Relaxed structures: P-3m1 TiTe2(0001) on Pm-3n Nb3Te(111)

4 cells of TiTe2(0001) on 1 of Nb3Te(111), with [1-210] along [10-1]; the film is strained by −1.8% and −1.8% in the plane and +2.2% along its normal. The learned potential PET-MAD placed the film on the substrate, for up to three pairs of terminations. DFT then relaxed up to 6 Å on each side of the interface, with the rest of the substrate held and the rest of the film rigid, and the same atoms of each slab alone.

The interface (24 Nb, 24 Te and 8 Ti atoms), relaxed in r2SCAN+rVV10:
56
Lattice="7.4296 0 0 -3.7148 6.4342 0 0 0 38.4" pbc="T T F"
Te -0.001 4.287 7.613
Nb 1.694 0.08 8.526
Nb 6.518 1.431 8.527
Nb 2.938 4.935 8.525
Te 3.716 2.148 8.997
Nb 0.879 2.606 9.91
Nb -1.897 4.378 9.909
Nb 1.025 5.892 9.905
Te 0.001 0.001 10.806
Nb 2.788 0.557 11.37
Nb 5.558 2.137 11.37
Nb 2.803 3.744 11.371
Te 0.001 4.291 12.156
Nb 5.556 0.005 12.928
Nb 0.94 1.623 12.928
Nb 4.649 4.81 12.93
Te 3.715 2.145 13.677
Nb -0.924 2.691 14.433
Nb 1.849 4.291 14.434
Nb -0.923 5.891 14.434
Te 0.001 0.001 15.217
Nb 4.689 0.508 15.938
Nb 1.811 2.121 15.941
Nb 4.646 3.807 15.937
Te 0 4.292 16.682
Nb -0.839 1.612 17.547
Nb 2.743 4.903 17.546
Nb -1.899 6.36 17.549
Te 3.718 2.146 17.976
Nb 1.251 3.058 18.984
Nb -1.688 3.822 18.987
Nb 0.446 5.989 18.984
Te 1.866 0.82 20.562
Te 5.779 1.205 20.577
Te 3.495 4.406 20.569
Te 0.006 4.288 21.152
Ti 3.789 0.333 22.446
Ti 2.112 2.967 22.44
Ti 5.238 3.135 22.442
Ti -3.709 6.432 22.526
Te -0.028 2.179 24.056
Te 1.844 5.314 24.055
Te -1.811 5.373 24.07
Te 3.726 2.144 24.42
Te 1.856 1.077 27.436
Te 5.571 1.077 27.436
Te -0.001 4.294 27.436
Te 3.713 4.294 27.436
Ti -1.85 3.214 29.169
Ti 1.865 3.214 29.169
Ti -3.707 6.431 29.169
Ti 0.007 6.431 29.169
Te 0.001 2.148 30.912
Te 3.716 2.148 30.912
Te -1.856 5.365 30.912
Te 1.858 5.365 30.912

The strained slab of P-3m1 TiTe2(0001) alone (16 Te and 8 Ti atoms), relaxed in r2SCAN+rVV10:
24
Lattice="7.4296 0 0 -3.7148 6.4342 0 0 0 24" pbc="T T F"
Te 1.869 1.067 6.892
Te 5.584 1.066 6.892
Te 0.012 4.284 6.892
Te 3.727 4.283 6.892
Ti 0.01 0.002 8.632
Ti 3.725 0.001 8.634
Ti -1.847 3.219 8.633
Ti 1.867 3.218 8.634
Te 0.011 2.14 10.353
Te 3.725 2.141 10.353
Te -1.847 5.357 10.353
Te 1.868 5.358 10.353
Te 1.865 1.074 13.609
Te 5.58 1.074 13.609
Te 0.008 4.291 13.609
Te 3.723 4.291 13.609
Ti -1.841 3.211 15.342
Ti 1.874 3.211 15.342
Ti -3.698 6.428 15.342
Ti 0.017 6.428 15.342
Te 0.01 2.146 17.085
Te 3.725 2.146 17.085
Te -1.847 5.363 17.085
Te 1.868 5.363 17.085

The interface (24 Nb, 24 Te and 8 Ti atoms), relaxed in r2SCAN+rVV10:
56
Lattice="7.4296 0 0 -3.7148 6.4342 0 0 0 38.4" pbc="T T F"
Nb 1.65 0.123 7.466
Nb 6.496 1.373 7.471
Nb 2.998 4.949 7.462
Te 3.713 2.149 7.892
Nb 0.85 2.609 8.833
Nb -1.884 4.398 8.832
Nb 1.038 5.87 8.828
Te 0.002 0.001 9.756
Nb 2.796 0.55 10.281
Nb 5.56 2.145 10.282
Nb 2.793 3.742 10.284
Te 0 4.292 11.082
Nb 5.551 0.007 11.854
Nb 0.946 1.627 11.853
Nb 4.649 4.804 11.854
Te 3.715 2.145 12.596
Nb -0.936 2.683 13.341
Nb 1.86 4.283 13.34
Nb -0.924 5.902 13.341
Te 0 0.001 14.142
Nb 4.644 0.549 14.905
Nb 1.869 2.139 14.903
Nb 4.633 3.749 14.903
Te 0.001 4.289 15.529
Nb -0.877 1.704 16.361
Nb 2.678 4.821 16.364
Nb -1.801 6.342 16.36
Te 3.715 2.144 17.243
Nb 1.002 2.962 17.89
Nb -1.648 4.088 17.886
Nb 0.648 5.817 17.888
Te 0.001 0.003 18.375
Te 1.804 3.178 20.743
Te -1.874 3.264 20.736
Te 0.042 6.409 20.737
Te 3.712 6.422 21.293
Ti 3.708 2.141 22.523
Ti -0.004 2.249 22.64
Ti -1.763 5.284 22.636
Ti 1.737 5.323 22.642
Te 1.869 1.088 24.268
Te 5.529 1.08 24.276
Te 3.712 4.258 24.267
Te -0.006 4.28 24.428
Te 3.693 0.001 27.57
Te 7.408 0.001 27.57
Te 1.835 3.218 27.57
Te 5.55 3.218 27.57
Ti -0.013 2.138 29.304
Ti 3.702 2.138 29.304
Ti -1.871 5.356 29.304
Ti 1.844 5.356 29.304
Te 1.838 1.073 31.046
Te 5.553 1.073 31.046
Te -0.02 4.29 31.046
Te 3.695 4.29 31.046
